Relaxed structures: I4/mcm Mo5Si3(100) on Fm-3m TiC(100)

2 cells of Mo5Si3(100) on 10 of TiC(100), with [001] along [01-2]; the film is strained by +0.4% and −1.1% in the plane and +0.4% along its normal. The learned potential PET-MAD placed the film on the substrate, for up to three pairs of terminations. DFT then relaxed up to 6 Å on each side of the interface, with the rest of the substrate held and the rest of the film rigid, and the same atoms of each slab alone.

The strained slab of I4/mcm Mo5Si3(100) alone (60 Mo and 36 Si atoms), relaxed in r2SCAN+rVV10:
96
Lattice="3.0589 9.1767 0 -9.1767 3.0589 0 0 0 26.88" pbc="T T F"
Mo -2.48 1.089 6.829
Mo -6.705 5.045 6.829
Mo -0.951 5.677 6.829
Mo -5.175 9.633 6.829
Si -0.004 1.538 7
Si 0.761 3.832 7
Si 1.525 6.126 7
Si 2.291 8.421 7
Mo -4.592 3.068 7.384
Mo -3.827 5.362 7.384
Mo -3.063 7.656 7.384
Mo -2.298 9.951 7.384
Mo -7.478 2.755 7.982
Mo -1.706 3.381 7.983
Mo -5.948 7.343 7.982
Mo -0.177 7.969 7.983
Si -3.469 1.42 8.997
Si -5.714 4.717 8.997
Si -1.939 6.008 8.997
Si -4.185 9.305 8.997
Mo -1.047 0.611 9.318
Mo 0.483 5.199 9.318
Mo -8.137 5.524 9.317
Mo -6.608 10.112 9.317
Mo -5.734 2.174 9.953
Mo -3.449 3.962 9.954
Mo -4.205 6.763 9.953
Mo -1.919 8.55 9.954
Si -8.043 2.94 10.466
Si -1.139 3.195 10.467
Si -6.514 7.528 10.466
Si 0.39 7.783 10.467
Mo -2.893 1.227 11.364
Mo -6.291 4.908 11.364
Mo -1.364 5.816 11.364
Mo -4.762 9.497 11.364
Mo -0.002 1.537 12.08
Si -4.593 3.069 12.087
Mo 0.763 3.831 12.093
Si -3.828 5.364 12.084
Mo 1.527 6.125 12.08
Si -3.063 7.658 12.087
Mo 2.292 8.419 12.093
Si -2.298 9.952 12.084
Mo -7.032 2.604 12.831
Mo -2.153 3.531 12.83
Mo -5.503 7.192 12.831
Mo -0.624 8.12 12.83
Si -1.931 0.929 13.7
Si -7.253 5.201 13.702
Si -0.402 5.517 13.7
Si -5.723 9.789 13.702
Mo -4.275 1.684 14.254
Mo -4.907 4.45 14.258
Mo -2.745 6.273 14.254
Mo -3.377 9.038 14.258
Mo -0.321 2.921 14.749
Mo 1.208 7.51 14.749
Mo -8.864 3.215 14.751
Mo -7.335 7.804 14.751
Si -6.519 2.432 15.279
Si -2.666 3.7 15.279
Si -4.989 7.021 15.279
Si -1.137 8.288 15.279
Mo -2.468 1.089 16.177
Mo -6.717 5.051 16.179
Mo -0.939 5.678 16.177
Mo -5.187 9.639 16.179
Si -0.003 1.545 16.884
Mo -4.594 3.066 16.914
Si 0.759 3.838 16.886
Mo -3.828 5.36 16.917
Si 1.526 6.133 16.884
Mo -3.064 7.655 16.914
Si 2.288 8.427 16.886
Mo -2.298 9.949 16.917
Mo -7.498 2.765 17.618
Mo -1.689 3.377 17.621
Mo -5.969 7.353 17.618
Mo -0.159 7.965 17.621
Si -3.43 1.402 18.614
Si -5.754 4.723 18.62
Si -1.9 5.991 18.614
Si -4.225 9.311 18.62
Mo -1.06 0.628 18.997
Mo 0.47 5.216 18.997
Mo -8.117 5.529 18.995
Mo -6.588 10.118 18.995
Mo -5.74 2.162 19.401
Mo -3.448 3.95 19.401
Mo -4.211 6.75 19.401
Mo -1.919 8.538 19.401
Si -8.055 2.96 20.087
Si -1.114 3.198 20.09
Si -6.526 7.548 20.087
Si 0.415 7.787 20.09

The interface (60 C, 60 Mo, 36 Si and 60 Ti atoms), relaxed in r2SCAN+rVV10:
216
Lattice="3.0589 9.1767 0 -9.1767 3.0589 0 0 0 40.32" pbc="T T F"
C -0.001 0 7.312
C -6.119 3.059 7.312
C -3.06 3.059 7.312
C -0.001 3.059 7.312
C -6.119 6.118 7.312
C -3.06 6.118 7.312
C -0.001 6.118 7.312
C -6.119 9.177 7.312
C -3.06 9.177 7.312
C -0.001 9.177 7.312
Ti -4.59 1.53 7.413
Ti -1.531 1.53 7.413
Ti -7.649 4.589 7.413
Ti -4.59 4.589 7.413
Ti -1.531 4.589 7.413
Ti 1.528 4.589 7.413
Ti -4.59 7.648 7.413
Ti -1.531 7.648 7.413
Ti 1.528 7.648 7.413
Ti -4.59 10.707 7.413
Ti -0.001 0.002 9.502
C -1.531 1.529 9.486
Ti -6.119 3.061 9.502
Ti -3.06 3.061 9.502
Ti -0.001 3.061 9.502
C -7.649 4.588 9.486
C -4.59 4.588 9.486
C -1.531 4.588 9.486
C 1.528 4.588 9.486
Ti -6.119 6.12 9.502
Ti -3.06 6.12 9.502
Ti -0.001 6.12 9.502
C -4.59 7.647 9.486
C -1.531 7.647 9.486
C 1.528 7.647 9.486
Ti -6.119 9.178 9.502
Ti -3.06 9.178 9.502
Ti -0.001 9.178 9.502
C -4.59 10.706 9.486
C -1.531 10.706 9.486
C 0 -0.001 11.639
Ti -4.589 1.532 11.646
Ti -1.531 1.532 11.646
C -6.118 3.058 11.639
C -3.059 3.058 11.639
C 0 3.058 11.639
Ti -7.648 4.591 11.646
Ti -4.589 4.591 11.646
Ti -1.531 4.591 11.646
Ti 1.528 4.591 11.646
C -6.118 6.117 11.639
C -3.059 6.117 11.639
C 0 6.117 11.639
Ti -4.589 7.649 11.646
Ti -1.531 7.649 11.646
Ti 1.528 7.649 11.646
C -6.118 9.176 11.639
C -3.059 9.176 11.639
C 0 9.176 11.639
Ti -4.589 10.708 11.646
C -4.578 1.532 13.829
C -1.528 1.535 13.837
Ti -9.175 3.058 13.784
Ti -6.106 3.053 13.792
Ti -3.058 3.06 13.803
Ti -0.01 3.068 13.792
C -7.645 4.591 13.833
C -4.589 4.585 13.839
C -1.539 4.588 13.829
C 1.516 4.587 13.795
Ti -6.118 6.119 13.784
Ti -3.071 6.108 13.786
Ti -0.002 6.117 13.778
C -4.594 7.639 13.808
C -1.528 7.648 13.814
C 1.535 7.657 13.805
Ti -6.119 9.18 13.784
Ti -3.051 9.182 13.776
Ti 0.016 9.185 13.787
C -4.573 10.71 13.797
Ti -7.641 4.592 15.877
Ti -1.575 4.616 15.944
Ti 1.502 4.596 15.906
C -0.024 6.139 15.921
Ti -4.602 7.63 15.902
Ti -1.529 7.648 15.867
Ti 1.556 7.667 15.92
C -6.111 9.176 15.908
C -3.034 9.155 15.928
Ti -4.554 10.694 15.904
Ti -1.484 10.683 15.943
Ti -1.495 1.539 15.956
C -0.014 3.049 16.044
C -9.14 3.078 15.973
C -6.099 3.068 16.048
C -3.058 3.062 16.008
Ti -4.618 4.584 15.958
C -6.142 6.102 15.997
C -3.076 6.127 16.015
C 0.019 9.174 16.01
Ti 0.02 6.197 17.932
Ti -3.079 9.103 17.945
C 1.45 4.677 17.999
Ti -6.103 9.165 17.955
C -4.5 10.61 18.033
Ti -5.994 12.105 18.017
Ti -3.057 3.06 18.071
Ti -3.135 6.195 18.113
Ti -6.21 6.272 18.063
Ti 0.076 9.117 18.089
Ti -6.048 2.88 18.16
Ti -0.069 3.232 18.155
C -4.69 7.644 18.223
C 1.631 7.667 18.207
C -1.509 1.532 18.448
C -1.592 4.699 18.375
C -1.457 10.599 18.379
C -4.595 4.607 18.478
C -1.524 7.651 18.525
C -7.656 4.572 18.905
Si 1.337 5.129 19.826
Si -0.335 1.305 19.939
Si -4.452 10.14 19.895
Si -5.737 4.765 19.967
Mo -2.92 1.593 20.329
Mo -3.116 4.487 20.341
Mo -1.144 6.298 20.289
Mo 2.241 7.566 20.292
Mo -1.881 9.007 20.285
Mo -5.484 7.897 20.62
Mo -7.404 3.181 20.875
Mo -7.835 5.969 20.861
Si -5.027 2.478 21.313
Si -1.007 3.63 21.304
Si -3.351 6.955 21.343
Si 0.289 8.334 21.404
Mo 0.682 5.673 22.233
Mo -0.895 1.04 22.263
Mo -5.14 5.066 22.272
Mo -3.596 9.646 22.282
Si -6.062 9.193 22.832
Mo -3.011 3.054 22.939
Si -6.789 6.906 22.937
Si -5.346 11.458 22.949
Si -7.604 4.59 22.98
Mo -2.2 5.323 22.976
Mo -1.504 7.639 23.021
Mo -0.766 9.972 23.005
Mo -5.937 2.751 23.734
Mo -0.092 3.368 23.72
Mo -4.394 7.366 23.695
Mo 1.439 7.931 23.694
Si -1.855 1.394 24.582
Si -4.153 4.727 24.577
Si -0.302 5.98 24.586
Si -2.653 9.307 24.62
Mo -8.675 3.675 25.132
Mo -6.513 5.497 25.128
Mo -7.145 8.263 25.132
Mo -4.984 10.086 25.128
Mo -4.089 2.146 25.623
Mo -1.926 3.969 25.625
Mo -2.56 6.734 25.623
Mo -0.397 8.558 25.625
Si -6.433 2.898 26.178
Si 0.419 3.213 26.179
Si -4.904 7.486 26.178
Si 1.949 7.801 26.179
Mo -1.332 1.226 27.049
Mo -4.683 4.889 27.05
Mo 0.197 5.814 27.049
Mo -3.154 9.477 27.05
Si -3.008 3.059 27.795
Mo -7.594 4.585 27.789
Si -2.243 5.353 27.792
Mo -6.829 6.879 27.801
Si -1.478 7.647 27.795
Mo -6.065 9.174 27.789
Si -0.713 9.942 27.792
Mo -5.3 11.467 27.801
Mo -5.455 2.597 28.503
Mo -0.56 3.518 28.504
Mo -3.925 7.186 28.503
Mo 0.97 8.106 28.504
Si -0.34 0.897 29.432
Si -5.673 5.215 29.435
Si 1.19 5.486 29.432
Si -4.143 9.803 29.435
Mo -2.671 1.673 29.924
Mo -3.34 4.446 29.927
Mo -1.141 6.262 29.924
Mo -1.811 9.034 29.927
Mo -7.336 3.225 30.528
Mo -7.856 5.949 30.525
Mo -5.806 7.814 30.528
Mo -6.327 10.537 30.525
Si -4.93 2.426 30.891
Si -1.083 3.692 30.891
Si -3.401 7.015 30.891
Si 0.446 8.28 30.891
Mo -0.858 1.07 31.919
Mo -5.154 5.045 31.924
Mo 0.672 5.659 31.919
Mo -3.625 9.633 31.924
Mo -3.007 3.058 32.459
Mo -2.242 5.353 32.458
Mo -1.478 7.646 32.459
Mo -0.712 9.942 32.458
Si -7.594 4.586 32.824
Si -6.832 6.881 32.823
Si -6.064 9.175 32.824
Si -5.302 11.469 32.823
Mo -5.842 2.722 33.089
Mo -0.171 3.385 33.089
Mo -4.313 7.31 33.089
Mo 1.358 7.973 33.089

The strained slab of I4/mcm Mo5Si3(100) alone (60 Mo and 36 Si atoms), relaxed in r2SCAN+rVV10:
96
Lattice="3.0589 9.1767 0 -9.1767 3.0589 0 0 0 26.88" pbc="T T F"
Si -0.23 0.868 6.767
Si -5.752 5.262 6.766
Si 1.3 5.458 6.768
Si -4.223 9.849 6.766
Mo -2.543 1.635 7.46
Mo -3.443 4.484 7.459
Mo -1.014 6.224 7.46
Mo -1.913 9.071 7.459
Mo -7.239 3.205 7.875
Mo -7.921 5.979 7.874
Mo -5.71 7.792 7.874
Mo -6.391 10.568 7.874
Si -4.877 2.414 8.277
Si -1.108 3.706 8.278
Si -3.348 7.003 8.277
Si 0.422 8.295 8.278
Mo -0.851 1.072 9.236
Mo -5.135 5.05 9.235
Mo 0.679 5.661 9.236
Mo -3.605 9.637 9.235
Mo -2.992 3.06 9.985
Si -7.581 4.591 9.975
Mo -2.228 5.355 9.984
Si -6.817 6.885 9.976
Mo -1.463 7.649 9.985
Si -6.052 9.179 9.974
Mo -0.699 9.943 9.984
Si -5.286 11.473 9.975
Mo -5.907 2.756 10.701
Mo -0.079 3.365 10.703
Mo -4.377 7.345 10.701
Mo 1.451 7.954 10.703
Si -1.827 1.397 11.591
Si -4.157 4.723 11.591
Si -0.298 5.986 11.591
Si -2.628 9.311 11.591
Mo -8.66 3.678 12.132
Mo -6.499 5.501 12.128
Mo -7.131 8.266 12.132
Mo -4.97 10.089 12.128
Mo -4.075 2.149 12.623
Mo -1.912 3.973 12.625
Mo -2.545 6.738 12.623
Mo -0.382 8.561 12.625
Si -6.419 2.901 13.178
Si 0.434 3.216 13.179
Si -4.889 7.49 13.178
Si 1.963 7.805 13.179
Mo -1.318 1.23 14.049
Mo -4.669 4.892 14.05
Mo 0.211 5.818 14.049
Mo -3.139 9.48 14.05
Si -2.993 3.062 14.795
Mo -7.579 4.588 14.789
Si -2.228 5.357 14.792
Mo -6.815 6.883 14.801
Si -1.464 7.65 14.795
Mo -6.05 9.177 14.789
Si -0.699 9.945 14.792
Mo -5.285 11.471 14.801
Mo -5.44 2.601 15.503
Mo -0.545 3.521 15.504
Mo -3.911 7.189 15.503
Mo 0.984 8.109 15.504
Si -0.326 0.901 16.432
Si -5.658 5.218 16.435
Si 1.204 5.489 16.432
Si -4.129 9.806 16.435
Mo -2.656 1.677 16.924
Mo -3.326 4.449 16.927
Mo -1.127 6.265 16.924
Mo -1.796 9.037 16.927
Mo -7.321 3.229 17.528
Mo -7.842 5.952 17.525
Mo -5.792 7.817 17.528
Mo -6.313 10.541 17.525
Si -4.916 2.43 17.891
Si -1.069 3.695 17.891
Si -3.386 7.018 17.891
Si 0.461 8.284 17.891
Mo -0.843 1.074 18.919
Mo -5.139 5.048 18.924
Mo 0.686 5.662 18.919
Mo -3.61 9.636 18.924
Mo -2.993 3.061 19.459
Mo -2.227 5.357 19.458
Mo -1.463 7.649 19.459
Mo -0.697 9.945 19.458
Si -7.579 4.59 19.824
Si -6.817 6.884 19.823
Si -6.05 9.178 19.824
Si -5.288 11.473 19.823
Mo -5.828 2.725 20.089
Mo -0.156 3.388 20.089
Mo -4.298 7.313 20.089
Mo 1.373 7.976 20.089

The interface (60 C, 60 Mo, 36 Si and 60 Ti atoms), relaxed in r2SCAN+rVV10:
216
Lattice="3.0589 9.1767 0 -9.1767 3.0589 0 0 0 40.32" pbc="T T F"
C -0.001 0 6.586
C -6.119 3.059 6.586
C -3.06 3.059 6.586
C -0.001 3.059 6.586
C -6.119 6.118 6.586
C -3.06 6.118 6.586
C -0.001 6.118 6.586
C -6.119 9.177 6.586
C -3.06 9.177 6.586
C -0.001 9.177 6.586
Ti -4.59 1.53 6.687
Ti -1.531 1.53 6.687
Ti -7.649 4.589 6.687
Ti -4.59 4.589 6.687
Ti -1.531 4.589 6.687
Ti 1.528 4.589 6.687
Ti -4.59 7.648 6.687
Ti -1.531 7.648 6.687
Ti 1.528 7.648 6.687
Ti -4.59 10.707 6.687
Ti -0.001 0.002 8.776
C -1.531 1.529 8.76
Ti -6.119 3.061 8.776
Ti -3.06 3.061 8.776
Ti -0.001 3.061 8.776
C -7.649 4.588 8.76
C -4.59 4.588 8.76
C -1.531 4.588 8.76
C 1.528 4.588 8.76
Ti -6.119 6.12 8.776
Ti -3.06 6.12 8.776
Ti -0.001 6.12 8.776
C -4.59 7.647 8.76
C -1.531 7.647 8.76
C 1.528 7.647 8.76
Ti -6.119 9.178 8.776
Ti -3.06 9.178 8.776
Ti -0.001 9.178 8.776
C -4.59 10.706 8.76
C -1.531 10.706 8.76
C 0 -0.001 10.913
Ti -4.589 1.532 10.921
Ti -1.531 1.532 10.921
C -6.118 3.058 10.913
C -3.059 3.058 10.913
C 0 3.058 10.913
Ti -7.648 4.591 10.921
Ti -4.589 4.591 10.921
Ti -1.531 4.591 10.921
Ti 1.528 4.591 10.921
C -6.118 6.117 10.913
C -3.059 6.117 10.913
C 0 6.117 10.913
Ti -4.589 7.649 10.921
Ti -1.531 7.649 10.921
Ti 1.528 7.649 10.921
C -6.118 9.176 10.913
C -3.059 9.176 10.913
C 0 9.176 10.913
Ti -4.589 10.708 10.921
Ti 0 0.005 13.076
C -4.586 1.531 13.089
C -1.53 1.53 13.104
Ti -6.118 3.059 13.062
Ti -3.06 3.054 13.076
Ti -0.006 3.05 13.076
C -7.651 4.588 13.089
C -4.59 4.587 13.097
C -1.532 4.58 13.087
C 1.526 4.59 13.077
Ti -6.127 6.115 13.06
Ti -3.058 6.113 13.061
Ti 0 6.118 13.066
C -4.589 7.648 13.088
C -1.527 7.647 13.077
C 1.531 7.656 13.087
Ti -6.119 9.182 13.061
Ti -3.051 9.18 13.06
Ti 0.005 9.186 13.076
C -4.588 10.708 13.097
Ti -4.572 1.534 15.228
C -6.118 3.058 15.209
Ti -7.664 4.583 15.228
Ti -4.582 4.611 15.201
Ti -1.53 4.567 15.211
Ti 1.508 4.593 15.185
C -6.117 6.133 15.224
C -3.065 6.108 15.234
C 0 6.117 15.232
Ti -4.589 7.647 15.174
Ti -1.509 7.642 15.184
Ti 1.53 7.668 15.211
C -6.113 9.186 15.235
C -3.061 9.161 15.224
Ti -4.595 10.682 15.201
Ti -1.53 1.529 15.258
C -9.165 3.056 15.309
C -3.072 3.061 15.308
C -0.007 3.05 15.277
C 0.007 9.185 15.277
Ti -6.119 3.058 17.204
Ti -2.921 6.081 17.292
Ti 0 6.117 17.298
Ti -6.187 6.213 17.259
Ti -2.991 9.079 17.258
Ti -6.256 9.212 17.294
Ti -3.046 3.056 17.436
Ti -0.008 3.071 17.379
C -1.502 4.57 17.421
C 1.486 4.617 17.385
C -1.487 7.617 17.385
C 1.501 7.665 17.422
Ti 0.008 9.164 17.38
Ti 3.046 9.179 17.436
C -1.53 1.529 17.494
C -7.594 4.602 17.471
C -1.583 10.69 17.47
C -4.648 4.679 17.668
C -4.588 7.646 17.682
C -4.53 10.613 17.671
Mo -6.553 4.471 19.404
Mo -4.396 6.261 19.415
Mo -4.778 9.023 19.416
Mo -2.619 10.815 19.404
Si -6.67 7.066 20.179
Si -2.502 8.217 20.176
Si -4.153 3.67 20.253
Si -5.018 11.613 20.251
Mo -2.519 5.683 21.128
Mo -6.653 9.599 21.129
Mo -8.233 5.031 21.217
Mo -0.939 10.251 21.217
Si -0.78 3.827 21.626
Si 0.002 6.112 21.624
Si 0.783 8.396 21.626
Si -1.527 1.523 21.655
Mo -6.116 3.053 21.911
Mo -5.37 5.364 21.919
Mo -4.585 7.641 21.921
Mo -3.801 9.92 21.919
Mo -3.178 3.352 22.591
Mo -7.528 7.353 22.556
Mo -1.644 7.929 22.556
Mo -5.994 11.93 22.59
Si -7.286 4.714 23.511
Si -3.416 5.965 23.494
Si -5.755 9.318 23.494
Si -1.886 10.569 23.51
Mo -1.054 5.192 23.947
Mo 1.059 7.03 23.946
Mo -0.476 2.449 23.965
Mo 0.481 9.773 23.965
Mo -4.996 3.951 24.51
Mo -5.705 6.747 24.499
Mo -3.466 8.536 24.5
Mo -4.176 11.331 24.51
Si 1.145 4.451 25.047
Si -1.139 7.771 25.048
Si -2.671 3.183 25.057
Si 2.677 9.039 25.056
Mo -7.791 4.884 25.921
Mo -2.911 5.81 25.921
Mo -6.262 9.472 25.921
Mo -1.382 10.398 25.921
Mo -1.526 1.522 26.66
Si -6.116 3.054 26.667
Mo -0.761 3.816 26.673
Si -5.351 5.349 26.664
Mo 0.004 6.11 26.66
Si -4.587 7.643 26.667
Mo 0.769 8.404 26.673
Si -3.822 9.937 26.664
Mo -3.676 3.516 27.41
Mo -7.026 7.177 27.411
Mo -2.147 8.105 27.41
Mo -5.497 11.765 27.411
Si 0.401 2.127 28.282
Si -1.925 5.502 28.28
Si 1.93 6.715 28.282
Si -0.396 10.09 28.28
Mo -6.449 4.44 28.814
Mo -4.25 6.256 28.812
Mo -4.919 9.029 28.814
Mo -2.72 10.844 28.812
Mo -1.792 2.889 29.371
Mo 0.266 4.745 29.374
Mo -0.262 7.478 29.371
Mo 1.796 9.333 29.374
Si -4.173 3.679 29.818
Si -6.528 7.012 29.82
Si -2.644 8.268 29.818
Si -4.999 11.601 29.82
Mo -8.279 5.048 30.772
Mo -2.423 5.65 30.773
Mo -6.75 9.637 30.772
Mo -0.894 10.238 30.773
Mo -6.117 3.053 31.441
Mo -5.35 5.347 31.441
Mo -4.587 7.642 31.441
Mo -3.821 9.935 31.441
Si -1.525 1.526 31.69
Si -0.761 3.818 31.693
Si 0.004 6.114 31.69
Si 0.768 8.406 31.693
Mo -3.264 3.379 32.148
Mo -1.735 7.967 32.148
Mo -7.435 7.313 32.154
Mo -5.905 11.902 32.154
Si -7.381 4.748 33.172
Si -3.327 5.945 33.167
Si -5.851 9.336 33.172
Si -1.798 10.533 33.167
Mo -5.086 3.985 33.803
Mo -5.616 6.713 33.806
Mo -3.557 8.574 33.803
Mo -4.086 11.301 33.806

The strained slab of I4/mcm Mo5Si3(100) alone (60 Mo and 36 Si atoms), relaxed in r2SCAN+rVV10:
96
Lattice="3.0589 9.1767 0 -9.1767 3.0589 0 0 0 28" pbc="T T F"
Mo -6.439 4.431 6.883
Mo -4.259 6.252 6.886
Mo -4.91 9.019 6.883
Mo -2.729 10.841 6.886
Si -4.054 3.634 7.443
Si -6.645 7.048 7.441
Si -2.525 8.222 7.443
Si -5.116 11.636 7.441
Mo -8.197 5.016 8.532
Mo -2.5 5.666 8.534
Mo -6.668 9.604 8.532
Mo -0.97 10.254 8.534
Si -1.525 1.518 8.962
Si -0.761 3.811 8.965
Si 0.004 6.106 8.962
Si 0.769 8.399 8.965
Mo -6.114 3.047 9.2
Mo -5.35 5.341 9.2
Mo -4.585 7.635 9.2
Mo -3.82 9.93 9.2
Mo -3.188 3.346 9.894
Mo -7.51 7.336 9.892
Mo -1.659 7.934 9.893
Mo -5.981 11.924 9.892
Si -7.264 4.705 10.835
Si -3.435 5.977 10.834
Si -5.735 9.293 10.835
Si -1.906 10.565 10.834
Mo -0.464 2.436 11.292
Mo -1.059 5.186 11.293
Mo 1.066 7.025 11.292
Mo 0.471 9.775 11.292
Mo -4.999 3.949 11.844
Mo -5.7 6.733 11.844
Mo -3.469 8.538 11.844
Mo -4.171 11.321 11.844
Si -2.669 3.177 12.383
Si 1.148 4.445 12.382
Si -1.14 7.766 12.383
Si 2.678 9.033 12.382
Mo -7.79 4.878 13.255
Mo -2.91 5.804 13.255
Mo -6.261 9.467 13.255
Mo -1.381 10.392 13.255
Mo -1.524 1.516 13.995
Si -6.115 3.048 14.001
Mo -0.759 3.81 14.007
Si -5.35 5.343 13.998
Mo 0.005 6.104 13.995
Si -4.585 7.637 14.001
Mo 0.77 8.398 14.007
Si -3.82 9.931 13.998
Mo -3.675 3.51 14.745
Mo -7.025 7.171 14.745
Mo -2.146 8.099 14.745
Mo -5.496 11.76 14.745
Si 0.402 2.121 15.616
Si -1.924 5.496 15.615
Si 1.931 6.709 15.616
Si -0.394 10.085 15.615
Mo -6.447 4.434 16.148
Mo -4.248 6.25 16.146
Mo -4.918 9.023 16.148
Mo -2.719 10.839 16.146
Mo -1.79 2.884 16.705
Mo 0.268 4.739 16.709
Mo -0.261 7.472 16.705
Mo 1.797 9.327 16.709
Si -4.172 3.673 17.153
Si -6.527 7.006 17.154
Si -2.643 8.262 17.153
Si -4.997 11.595 17.154
Mo -8.278 5.042 18.107
Mo -2.422 5.644 18.108
Mo -6.748 9.631 18.107
Mo -0.892 10.232 18.108
Mo -6.115 3.048 18.775
Mo -5.349 5.341 18.775
Mo -4.586 7.636 18.775
Mo -3.819 9.929 18.775
Si -1.524 1.52 19.025
Si -0.76 3.812 19.028
Si 0.006 6.108 19.025
Si 0.77 8.4 19.028
Mo -3.263 3.373 19.483
Mo -7.433 7.308 19.488
Mo -1.733 7.962 19.483
Mo -5.904 11.896 19.488
Si -7.379 4.742 20.506
Si -3.326 5.939 20.501
Si -5.85 9.33 20.506
Si -1.797 10.527 20.501
Mo -5.085 3.98 21.137
Mo -5.614 6.707 21.141
Mo -3.555 8.568 21.137
Mo -4.085 11.295 21.141
